Relaxed structures from a DFT study of a Mo vacancy near the interface of h-BN on monolayer MoS2

They can include metastable forms and reference structures, such as a clean host or a free molecule. Learned potentials proposed many of the starting structures, and made any amorphous part.

A periodic cell (B252Mo51N252S104, charge -3, net moment 1 μB), relaxed in HSE06+D3(BJ):
659
Lattice="11.4385 19.8119 0 -11.4384 19.8119 0 0 0 16.3476" pbc="T T T"
S 0.386 2.866 1.544
S 2.582 5.199 1.546
S -4.487 9.876 1.546
S 3.921 10.582 1.526
S 0.798 11.376 1.546
S -2.301 12.182 1.545
S -5.366 12.907 1.541
S 6.118 12.853 1.542
S 8.304 15.125 1.545
S -3.162 15.194 1.543
S -6.236 15.933 1.545
S 5.222 15.893 1.547
S -9.308 16.661 1.544
S 2.141 16.673 1.549
S -0.938 17.455 1.549
S -4.023 18.224 1.547
S 7.42 18.164 1.545
S 4.343 18.946 1.547
S -7.105 18.963 1.547
S -10.183 19.676 1.541
S 1.272 19.729 1.548
S 9.619 20.426 1.541
S -1.806 20.5 1.548
S 6.547 21.213 1.546
S -4.891 21.261 1.548
S -7.974 21.989 1.549
S 3.484 22.009 1.55
S 0.405 22.775 1.548
S -2.679 23.541 1.548
S 8.747 23.46 1.546
S 2.617 25.057 1.55
S -0.469 25.819 1.548
S -3.549 26.584 1.544
S -6.631 27.338 1.527
S 1.732 28.105 1.549
S -1.357 28.864 1.547
S 3.898 30.412 1.545
S 0.828 31.154 1.546
S -2.249 31.903 1.545
S 3.01 33.448 1.544
S -0.06 34.186 1.544
S -0.942 37.212 1.543
S -0.491 5.855 1.56
S -3.485 6.791 1.578
S -1.45 9.183 1.559
S 3.031 13.622 1.556
S -0.068 14.413 1.55
S -5.759 24.301 1.556
S 5.703 24.298 1.553
S 4.825 27.348 1.553
S -4.448 29.621 1.554
S 1.333 8.183 2.068
Mo 0.845 4.621 3.08
Mo -2.212 5.402 3.08
Mo 3.122 6.943 3.08
Mo -3.147 8.646 3.08
Mo 5.223 9.302 3.08
Mo 2.183 10.184 3.08
Mo -0.978 10.938 3.08
Mo -4.056 11.658 3.08
Mo 4.375 12.348 3.08
Mo -7.112 12.38 3.08
Mo 1.255 13.142 3.08
Mo -1.851 13.943 3.08
Mo 6.548 14.625 3.08
Mo -4.92 14.679 3.08
Mo -7.989 15.409 3.08
Mo 3.465 15.401 3.08
Mo 0.379 16.185 3.08
Mo 8.74 16.897 3.08
Mo -2.708 16.961 3.08
Mo -5.785 17.706 3.08
Mo 5.662 17.668 3.08
Mo -8.862 18.429 3.08
Mo 2.585 18.45 3.08
Mo -0.49 19.23 3.08
Mo 10.938 19.166 3.08
Mo 7.861 19.933 3.08
Mo -3.571 19.995 3.08
Mo -6.651 20.734 3.08
Mo 4.789 20.719 3.08
Mo -9.734 21.431 3.08
Mo 1.72 21.505 3.08
Mo 10.062 22.182 3.08
Mo -1.358 22.273 3.08
Mo -4.438 23.032 3.08
Mo 6.988 22.98 3.08
Mo -7.525 23.764 3.08
Mo 3.934 23.787 3.08
Mo 0.852 24.55 3.08
Mo -2.231 25.316 3.08
Mo -5.3 26.09 3.08
Mo 6.154 26.081 3.08
Mo 3.057 26.837 3.08
Mo -0.031 27.598 3.08
Mo -3.113 28.356 3.08
Mo 5.21 29.151 3.08
Mo 2.149 29.891 3.08
Mo -0.926 30.641 3.08
Mo -4.003 31.402 3.08
Mo 1.26 32.929 3.08
Mo -1.814 33.676 3.08
Mo 0.377 35.956 3.08
S 1.333 8.183 4.092
S 0.386 2.866 4.616
S 2.582 5.199 4.614
S -0.491 5.855 4.601
S -3.485 6.791 4.582
S -1.45 9.183 4.601
S -4.487 9.876 4.614
S 3.921 10.582 4.634
S 0.798 11.376 4.614
S -2.301 12.182 4.615
S -5.366 12.907 4.619
S 6.118 12.853 4.618
S 3.031 13.622 4.604
S -0.068 14.413 4.61
S 8.304 15.125 4.615
S -3.162 15.194 4.617
S -6.236 15.933 4.615
S 5.222 15.893 4.614
S -9.308 16.661 4.617
S 2.141 16.673 4.612
S -0.939 17.455 4.611
S -4.023 18.224 4.613
S 7.42 18.164 4.615
S 4.343 18.946 4.613
S -7.105 18.963 4.613
S -10.183 19.676 4.619
S 1.272 19.729 4.612
S 9.619 20.426 4.619
S -1.806 20.5 4.612
S 6.547 21.213 4.614
S -4.891 21.261 4.612
S -7.974 21.989 4.611
S 3.484 22.009 4.611
S 0.405 22.775 4.612
S -2.679 23.541 4.612
S 8.747 23.46 4.614
S -5.759 24.301 4.604
S 5.703 24.298 4.607
S 2.617 25.057 4.611
S -0.469 25.819 4.612
S -3.549 26.584 4.617
S -6.63 27.338 4.633
S 4.825 27.348 4.608
S 1.732 28.105 4.611
S -1.357 28.864 4.613
S -4.448 29.621 4.606
S 3.898 30.412 4.615
S 0.828 31.154 4.614
S -2.249 31.903 4.615
S 3.01 33.448 4.616
S -0.06 34.186 4.616
S -0.942 37.212 4.617
B 0.103 1.24 7.884
N -0.986 2.182 7.891
B 1.737 3.128 7.889
B -0.713 3.6 7.894
N 0.649 4.07 7.907
N -1.802 4.541 7.914
B 0.919 5.486 7.925
B -1.528 5.957 7.922
N 2.283 5.957 7.93
N -2.618 6.9 7.924
B 2.555 7.371 7.92
B 0.102 7.842 7.944
N 3.917 7.844 7.919
B -2.345 8.314 7.925
N 1.466 8.315 7.914
B -4.796 8.787 7.89
N -3.436 9.258 7.91
B 4.188 9.258 7.907
B 1.736 9.73 7.924
N 5.551 9.73 7.894
B -0.714 10.199 7.933
N 3.099 10.201 7.923
B -3.162 10.672 7.894
N 0.648 10.672 7.939
B -5.614 11.145 7.881
N -1.802 11.145 7.919
B 5.823 11.145 7.884
N -4.253 11.617 7.881
B 3.371 11.616 7.899
N -6.705 12.089 7.89
B 0.92 12.086 7.903
N 4.734 12.089 7.891
B -1.53 12.558 7.898
N 2.283 12.559 7.899
B -3.98 13.032 7.897
N -0.169 13.031 7.896
B 7.457 13.032 7.896
B -6.431 13.504 7.904
N -2.62 13.505 7.906
B 5.007 13.504 7.903
N -5.07 13.977 7.921
B 2.556 13.974 7.891
N 6.369 13.977 7.918
N -7.521 14.448 7.915
B 0.103 14.446 7.883
N 3.918 14.448 7.915
B -2.348 14.919 7.921
N 1.467 14.919 7.886
N -0.986 15.392 7.904
B -7.248 15.863 7.944
B 4.191 15.862 7.944
B 1.739 16.333 7.899
N -8.337 16.806 7.938
B -0.714 16.806 7.909
N 3.102 16.805 7.938
N 0.649 17.277 7.898
N -1.803 17.75 7.945
N 9.635 17.75 7.944
B -8.065 18.221 7.948
B 3.374 18.22 7.947
B -10.517 18.693 7.899
B 0.922 18.692 7.896
N -9.155 19.163 7.919
B -1.531 19.164 7.925
N 2.284 19.163 7.915
B 9.907 19.165 7.928
N -0.169 19.636 7.894
N 11.269 19.636 7.897
N -2.621 20.107 7.943
B -8.883 20.58 7.907
B 2.557 20.578 7.904
N -7.521 21.05 7.93
N 3.918 21.049 7.928
B 0.104 21.051 7.882
N -9.972 21.522 7.885
B -2.348 21.522 7.908
N 1.467 21.522 7.882
B 9.091 21.523 7.914
B -4.799 21.994 7.919
N -0.985 21.995 7.889
B 6.641 21.994 7.925
B -7.25 22.466 7.901
N -3.437 22.466 7.907
B 4.19 22.466 7.903
N 8.001 22.465 7.915
N -5.887 22.937 7.899
B 1.739 22.939 7.894
N 5.551 22.937 7.903
N -8.338 23.41 7.896
B -0.712 23.411 7.903
N 3.1 23.41 7.899
B -3.163 23.882 7.896
N 0.65 23.883 7.916
B 8.276 23.882 7.893
B -5.616 24.353 7.88
N -1.801 24.354 7.917
B 5.825 24.353 7.881
B -8.068 24.826 7.897
N -4.252 24.825 7.889
B 3.373 24.826 7.912
N 7.186 24.824 7.883
N -6.705 25.297 7.89
N 4.734 25.297 7.896
B -1.528 25.769 7.947
B -3.98 26.24 7.903
B 7.461 26.241 7.887
B -6.433 26.712 7.895
N -2.617 26.712 7.944
B 5.008 26.713 7.9
N -5.069 27.184 7.901
N 6.368 27.184 7.891
N 3.916 27.656 7.94
B -4.798 28.598 7.899
N -3.434 29.069 7.921
B 4.19 29.07 7.923
N 5.55 29.542 7.894
N 3.099 30.014 7.944
B -3.163 30.484 7.908
N -1.801 30.956 7.93
N -4.252 31.429 7.886
B 3.373 31.428 7.91
B 0.921 31.899 7.921
B -1.53 32.371 7.905
N 2.282 32.372 7.908
N -0.168 32.843 7.903
N -2.619 33.316 7.902
B 2.556 33.787 7.895
B 0.104 34.259 7.887
B -2.347 34.732 7.915
N 1.466 34.731 7.889
N -0.986 35.203 7.901
B 1.739 36.147 7.9
B -0.714 36.619 7.907
N 0.649 37.089 7.898
N -0.167 6.429 7.96
N -0.985 8.786 7.965
B -4.798 15.391 7.958
B 6.641 15.391 7.954
N -3.437 15.864 7.967
N 8.002 15.863 7.959
N -5.887 16.335 7.987
N 5.552 16.334 7.984
B -3.165 17.278 7.974
B 8.274 17.278 7.971
B -5.615 17.749 7.999
B 5.824 17.749 7.998
N -4.254 18.221 8.007
N 7.185 18.221 8.008
N -6.704 18.692 7.99
N 4.735 18.691 7.991
B -3.982 19.636 7.974
B 7.457 19.636 7.98
B -6.433 20.107 7.963
B 5.007 20.106 7.965
N 8.818 20.107 7.951
N -5.071 20.579 7.968
N 6.367 20.578 7.974
B 0.923 25.298 7.953
N 2.283 25.77 7.957
N -0.167 26.241 7.986
B 2.556 27.185 7.968
B 0.106 27.655 7.998
B -2.345 28.126 7.952
N 1.466 28.127 8.005
N -0.984 28.598 7.992
B 1.739 29.542 7.975
B -0.712 30.012 7.964
N 0.649 30.485 7.969
N 0.104 1.239 11.254
B -0.985 2.183 11.254
N 1.738 3.126 11.254
N -0.713 3.598 11.254
B 0.649 4.07 11.254
B -1.802 4.542 11.254
N 0.921 5.484 11.254
N -1.53 5.956 11.254
B 2.282 5.956 11.254
B -0.168 6.428 11.254
B -2.619 6.9 11.254
N 2.555 7.371 11.254
N 0.104 7.843 11.254
B 3.916 7.843 11.254
N -2.347 8.315 11.254
B 1.465 8.315 11.254
N -4.798 8.786 11.254
B -0.985 8.786 11.254
B -3.436 9.258 11.254
N 4.189 9.258 11.254
N 1.738 9.73 11.254
B 5.55 9.73 11.254
N -0.713 10.202 11.254
B 3.099 10.201 11.254
N -3.164 10.673 11.254
B 0.648 10.673 11.254
N -5.615 11.145 11.254
B -1.802 11.145 11.254
N 5.823 11.145 11.254
B -4.253 11.616 11.254
N 3.372 11.617 11.254
B -6.704 12.088 11.254
N 0.921 12.089 11.254
B 4.733 12.088 11.254
N -1.53 12.56 11.254
B 2.282 12.56 11.254
N -3.981 13.032 11.254
B -0.168 13.031 11.254
N 7.457 13.032 11.254
N -6.432 13.503 11.254
B -2.619 13.503 11.254
N 5.006 13.504 11.254
B -5.07 13.975 11.254
N 2.555 13.975 11.254
B 6.368 13.975 11.254
B -7.521 14.447 11.254
N 0.104 14.447 11.254
B 3.917 14.447 11.254
N -2.347 14.918 11.254
B 1.466 14.918 11.254
N -4.798 15.39 11.254
B -0.985 15.39 11.254
N 6.64 15.39 11.254
N -7.249 15.862 11.254
B -3.436 15.862 11.254
N 4.189 15.862 11.254
B 8.002 15.862 11.254
B -5.887 16.334 11.254
N 1.738 16.334 11.254
B 5.551 16.334 11.254
B -8.338 16.806 11.254
N -0.713 16.806 11.254
B 3.1 16.805 11.254
N -3.164 17.277 11.254
B 0.649 17.277 11.254
N 8.275 17.277 11.254
N -5.615 17.749 11.254
B -1.802 17.749 11.254
N 5.823 17.749 11.254
B 9.636 17.749 11.254
N -8.066 18.221 11.254
B -4.253 18.221 11.254
N 3.372 18.221 11.254
B 7.185 18.221 11.254
N -10.517 18.692 11.254
B -6.704 18.692 11.254
N 0.921 18.692 11.254
B 4.734 18.693 11.254
B -9.155 19.164 11.254
N -1.53 19.164 11.254
B 2.283 19.164 11.254
N 9.909 19.164 11.254
N -3.981 19.636 11.254
B -0.168 19.636 11.254
N 7.457 19.636 11.254
B 11.27 19.636 11.254
N -6.432 20.108 11.254
B -2.619 20.108 11.254
N 5.006 20.108 11.254
B 8.819 20.108 11.254
N -8.883 20.579 11.254
B -5.07 20.579 11.254
N 2.555 20.579 11.254
B 6.368 20.58 11.254
B -7.521 21.051 11.254
N 0.104 21.051 11.254
B 3.917 21.051 11.254
B -9.973 21.523 11.254
N -2.347 21.523 11.254
B 1.466 21.523 11.254
N 9.092 21.523 11.254
N -4.798 21.995 11.254
B -0.985 21.995 11.254
N 6.64 21.995 11.254
N -7.249 22.466 11.254
B -3.437 22.466 11.254
N 4.189 22.466 11.254
B 8.002 22.467 11.254
B -5.888 22.938 11.254
N 1.738 22.938 11.254
B 5.552 22.938 11.254
B -8.339 23.41 11.254
N -0.713 23.409 11.254
B 3.1 23.41 11.254
N -3.164 23.881 11.254
B 0.649 23.881 11.254
N 8.274 23.881 11.254
N -5.615 24.353 11.254
B -1.803 24.353 11.254
N 5.823 24.353 11.254
N -8.066 24.824 11.254
B -4.254 24.825 11.254
N 3.372 24.824 11.254
B 7.186 24.825 11.254
B -6.705 25.296 11.254
N 0.921 25.296 11.254
B 4.735 25.297 11.254
N -1.53 25.768 11.254
B 2.283 25.768 11.254
N -3.981 26.24 11.254
B -0.168 26.24 11.254
N 7.457 26.24 11.254
N -6.432 26.711 11.254
B -2.62 26.711 11.254
N 5.006 26.711 11.254
B -5.071 27.183 11.254
N 2.555 27.183 11.254
B 6.369 27.183 11.254
N 0.104 27.655 11.254
B 3.918 27.655 11.254
N -2.347 28.127 11.254
B 1.466 28.126 11.254
N -4.798 28.598 11.254
B -0.986 28.598 11.254
B -3.437 29.07 11.254
N 4.189 29.07 11.254
N 1.738 29.542 11.254
B 5.552 29.541 11.254
N -0.713 30.014 11.254
B 3.1 30.013 11.254
N -3.164 30.485 11.254
B 0.649 30.485 11.254
B -1.802 30.957 11.254
B -4.254 31.428 11.254
N 3.372 31.429 11.254
N 0.921 31.901 11.254
N -1.53 32.372 11.254
B 2.283 32.372 11.254
B -0.168 32.844 11.254
B -2.619 33.315 11.254
N 2.555 33.787 11.254
N 0.104 34.259 11.254
N -2.347 34.731 11.254
B 1.466 34.731 11.254
B -0.985 35.202 11.254
N 1.738 36.146 11.254
N -0.713 36.617 11.254
B 0.649 37.089 11.254
N -0.167 6.429 14.548
N -0.985 8.786 14.543
B -4.798 15.392 14.549
N -3.437 15.864 14.541
N 8.002 15.864 14.549
N -5.887 16.335 14.521
N 5.552 16.335 14.524
B -3.165 17.278 14.534
B 8.274 17.279 14.537
B -5.615 17.75 14.509
B 5.824 17.749 14.51
N -4.254 18.222 14.501
N 7.185 18.221 14.5
N -6.704 18.692 14.517
N 4.734 18.692 14.517
B -3.982 19.636 14.533
B 7.457 19.636 14.528
B -6.433 20.108 14.545
B 5.007 20.107 14.543
N -5.071 20.579 14.54
N 6.367 20.578 14.534
N -0.167 26.241 14.522
B 2.556 27.185 14.54
B 0.105 27.656 14.509
N 1.466 28.128 14.503
N -0.984 28.598 14.515
B 1.738 29.542 14.533
B -0.712 30.013 14.544
N 0.648 30.485 14.539
B 0.103 1.241 14.624
N -0.986 2.183 14.617
B 1.737 3.128 14.619
B -0.713 3.6 14.613
N 0.649 4.07 14.6
N -1.802 4.541 14.594
B 0.919 5.486 14.582
B -1.528 5.957 14.585
N 2.282 5.958 14.578
N -2.618 6.9 14.584
B 2.554 7.371 14.588
B 0.101 7.843 14.564
N 3.916 7.844 14.589
B -2.345 8.315 14.583
N 1.465 8.315 14.594
B -4.796 8.787 14.617
N -3.436 9.258 14.598
B 4.188 9.259 14.601
B 1.736 9.731 14.584
N 5.551 9.73 14.614
B -0.715 10.2 14.575
N 3.099 10.202 14.585
B -3.163 10.672 14.614
N 0.648 10.673 14.569
B -5.614 11.145 14.626
N -1.802 11.145 14.589
B 5.823 11.145 14.624
N -4.253 11.618 14.627
B 3.371 11.616 14.609
N -6.705 12.09 14.617
B 0.92 12.087 14.604
N 4.734 12.089 14.617
B -1.531 12.559 14.609
N 2.282 12.56 14.609
B -3.981 13.032 14.611
N -0.169 13.032 14.612
B 7.457 13.033 14.612
B -6.431 13.505 14.604
N -2.62 13.505 14.601
B 5.006 13.504 14.605
N -5.07 13.978 14.586
B 2.555 13.975 14.617
N 6.369 13.977 14.59
N -7.521 14.449 14.593
B 0.103 14.446 14.624
N 3.918 14.448 14.593
B -2.348 14.92 14.587
N 1.466 14.919 14.621
N -0.986 15.392 14.603
B 6.641 15.392 14.554
B -7.248 15.863 14.563
B 4.19 15.862 14.564
B 1.739 16.334 14.609
N -8.337 16.806 14.569
B -0.714 16.806 14.599
N 3.101 16.806 14.57
N 0.649 17.278 14.61
N -1.804 17.75 14.563
N 9.635 17.75 14.564
B -8.065 18.221 14.56
B 3.374 18.22 14.561
B -10.517 18.694 14.609
B 0.921 18.692 14.611
N -9.155 19.164 14.589
B -1.531 19.165 14.583
N 2.284 19.163 14.592
B 9.907 19.166 14.58
N -0.169 19.636 14.614
N 11.269 19.636 14.61
N -2.621 20.108 14.565
N 8.817 20.108 14.557
B -8.883 20.58 14.601
B 2.556 20.579 14.603
N 3.917 21.05 14.579
N -7.521 21.05 14.578
B 0.104 21.051 14.625
N -9.972 21.523 14.623
B -2.348 21.523 14.6
N 1.466 21.523 14.626
B 9.091 21.524 14.594
B -4.799 21.994 14.589
N -0.986 21.995 14.619
B 6.641 21.994 14.583
B -7.25 22.467 14.607
N -3.437 22.466 14.601
B 4.19 22.466 14.604
N 8.001 22.465 14.593
N -5.888 22.938 14.608
B 1.739 22.939 14.614
N 5.551 22.937 14.605
N -8.339 23.41 14.612
B -0.712 23.411 14.605
N 3.1 23.411 14.608
B -3.164 23.882 14.612
N 0.65 23.883 14.592
B 8.276 23.882 14.614
B -5.616 24.354 14.627
N -1.801 24.354 14.591
B 5.825 24.354 14.626
B -8.068 24.826 14.611
N -4.252 24.825 14.619
B 3.373 24.827 14.596
N 7.185 24.825 14.624
N -6.705 25.298 14.618
B 0.922 25.298 14.555
N 4.734 25.298 14.612
B -1.528 25.769 14.561
N 2.283 25.77 14.55
B -3.98 26.241 14.605
B 7.46 26.241 14.621
B -6.433 26.713 14.614
N -2.617 26.712 14.563
B 5.007 26.713 14.608
N -5.069 27.184 14.607
N 6.368 27.184 14.617
N 3.916 27.656 14.568
B -2.346 28.127 14.556
B -4.798 28.599 14.609
N -3.435 29.07 14.587
B 4.19 29.071 14.585
N 5.55 29.543 14.614
N 3.099 30.014 14.563
B -3.163 30.485 14.6
N -1.801 30.956 14.578
N -4.252 31.429 14.622
B 3.372 31.429 14.598
B 0.921 31.9 14.586
B -1.53 32.372 14.603
N 2.282 32.372 14.6
N -0.168 32.844 14.605
N -2.619 33.317 14.606
B 2.556 33.788 14.612
B 0.104 34.26 14.621
B -2.348 34.732 14.593
N 1.466 34.731 14.619
N -0.986 35.204 14.607
B 1.739 36.147 14.608
B -0.714 36.619 14.601
N 0.649 37.09 14.609
